Relaxed surfaces of LaCuSe2 (P21/c)

Miller indices refer to the conventional cell with roughly a = 6.8 Å, b = 7.6 Å, c = 7.2 Å, beta = 97.6°. A slab's termination, or an adsorbate's site, needn't be the most stable one. Unless it was free, the lattice is the bulk crystal's, which may come from another functional.

A (11-1) slab (12 Cu, 12 La and 24 Se atoms), relaxed in r2SCAN:
48
Lattice="9.3193 0 0 -4.3667 9.2514 0 0 0 28.0292" pbc="T T F"
Se -1.713 4.648 7.902
Se 2.168 3.385 8.173
Se 5.298 1.441 8.839
Se 5.269 7.628 8.799
La 4.765 4.506 8.895
Cu 7.319 2.629 9.048
Cu -2.013 6.535 9.3
La 2.381 0.701 9.439
La 2.688 8.646 10.036
La 0.302 4.577 10.137
Se -0.311 1.647 10.339
Se -0.379 7.59 10.608
Se 2.944 5.8 11.055
Cu 5.384 6.612 11.115
Cu 5.192 2.036 11.229
Se 6.335 4.326 11.521
Se 2.874 1.817 12.161
Cu 4.089 4.075 12.441
Cu -1.462 8.598 12.599
Se 6.473 0.46 12.661
Se 5.46 7.954 13.147
La -0.136 1.653 13.34
Se 0.381 4.566 13.32
La 2.294 6.861 13.841
La -2.294 5.611 14.189
La 4.503 1.567 14.69
Se -0.381 7.906 14.709
Se 3.859 4.518 14.882
Se 7.213 2.761 15.368
Cu 1.462 3.874 15.43
Cu 5.231 8.397 15.588
Se 1.493 1.404 15.869
Se 2.984 8.146 16.509
Cu 8.494 1.185 16.801
Cu 3.935 5.86 16.915
Se -2.944 6.672 16.974
Se 0.379 4.882 17.421
Se 4.678 1.574 17.691
La -0.302 7.895 17.892
La 6.631 3.826 17.993
La 1.986 2.519 18.59
Cu 2.013 5.937 18.729
Cu 6.367 0.592 18.981
La 4.554 7.967 19.135
Se 8.388 1.78 19.19
Se 4.051 4.844 19.23
Se -2.168 9.087 19.857
Se 1.713 7.824 20.127

A (011) slab (8 Cu, 8 La and 16 Se atoms), relaxed in r2SCAN:
32
Lattice="6.853 0 0 -0.9149 10.4537 0 0 0 24.9383" pbc="T T F"
Se 3.627 7.682 8.024
Se 0.028 9.521 8.143
Se 6.308 4.253 8.351
Cu 2.31 9.574 8.641
La 1.45 1.946 8.732
La 1.067 6.702 9.106
Cu 4.432 5.807 9.241
Se 4.216 1.156 9.343
Se 2.638 4.501 10.443
La 4.882 9.223 10.453
La 5.374 3.437 11.153
Se 0.629 1.191 11.333
Se 5.758 6.468 11.287
Cu 3.03 0.669 11.42
Se 2.116 8.457 11.587
Cu 3.363 6.366 11.985
Cu 2.575 4.088 12.953
Se 3.822 1.997 13.351
Cu 2.908 9.784 13.518
Se 5.309 9.263 13.605
Se 0.18 3.986 13.652
La 0.565 7.017 13.786
La 1.056 1.231 14.486
Se 3.301 5.953 14.495
Se 1.722 9.298 15.596
Cu 1.506 4.647 15.697
La 4.872 3.752 15.832
La 4.489 8.507 16.207
Cu 3.628 0.88 16.298
Se -0.37 6.201 16.588
Se 5.911 0.932 16.795
Se 2.311 2.771 16.915

A (001) slab (8 Cu, 8 La and 16 Se atoms), relaxed in r2SCAN:
32
Lattice="6.853 0 0 0 7.5955 0 0 0 29.9838" pbc="T T F"
Se 6.643 5.358 7.888
La 5.882 0.203 9.26
Cu 4.871 4.96 9.474
Se 3.125 6.805 9.478
Se 4.156 2.737 9.746
La 1.582 4.331 9.986
Cu 2.999 1.107 11.139
Se 0.63 1.749 11.243
Se 6.251 5.901 11.489
Cu 3.825 6.312 11.741
La 5.325 3.355 12.768
Se 2.58 4.646 13.008
Se 3.795 0.869 13.462
La 1.062 7.251 13.577
Cu 2.532 2.599 14.672
Se 0.152 2.111 14.958
Se 5.786 5.484 15.025
Cu 3.406 4.997 15.312
La 4.876 0.345 16.407
Se 2.143 6.727 16.522
Se 3.358 2.95 16.976
La 0.613 4.241 17.216
Cu 2.114 1.284 18.243
Se 6.54 1.694 18.494
Se 5.308 5.846 18.741
Cu 2.939 6.489 18.845
La 4.356 3.265 19.997
Se 1.782 4.858 20.238
Se 2.814 0.791 20.506
Cu 1.068 2.635 20.51
La 0.057 7.392 20.724
Se 6.148 2.237 22.095

A (111) slab (12 Cu, 12 La and 24 Se atoms), relaxed in r2SCAN:
48
Lattice="10.2302 0 0 5.0266 9.2114 0 0 0 27.6788" pbc="T T F"
Se 4.69 7.852 7.979
Se 11.236 6.687 8.437
Se 8.039 2.513 8.755
Se 3.154 0.054 8.85
Cu 6.625 7.392 9.22
La 6.116 0.147 9.574
La 10.475 0.961 9.634
La 9.371 5.093 10.007
La 3.499 6.113 9.966
Se 11.994 3.561 10.35
Cu 6.682 3.341 10.464
Cu 3.189 1.603 10.729
Se 6.485 5.686 10.851
Cu 8.148 8.191 11.028
Se 13.511 8.822 11.336
Se 5.282 1.988 11.84
Se 10.109 7.234 12.012
Se 1.697 0.44 12.431
Se 8.837 3.356 12.728
Cu 7.285 1.042 12.861
Se 3.387 5.638 13.025
La 11.786 3.311 13.45
Cu 9.224 5.621 13.63
La 6.069 4.245 13.672
Cu 11.672 6.776 14.049
La 4.597 8.152 14.007
La 9.111 9.086 14.228
Se 7.279 6.759 14.654
Cu 8.585 2.144 14.818
Se 12.059 9.041 14.951
Se 3.943 2.745 15.248
Se 10.787 5.163 15.666
Se 10.588 1.198 15.839
Se 7.385 3.576 16.343
Cu 2.518 4.206 16.651
Se 4.181 6.711 16.827
Cu 2.451 1.583 16.95
Cu 14.215 9.056 17.215
Se 8.903 8.836 17.329
La 7.167 6.284 17.713
La 11.525 7.304 17.672
La 5.395 2.225 18.045
La 9.753 3.039 18.105
Cu 4.041 5.005 18.458
Se 2.485 3.131 18.829
Se 7.831 0.673 18.924
Se 9.66 5.71 19.242
Se 5.976 4.545 19.7
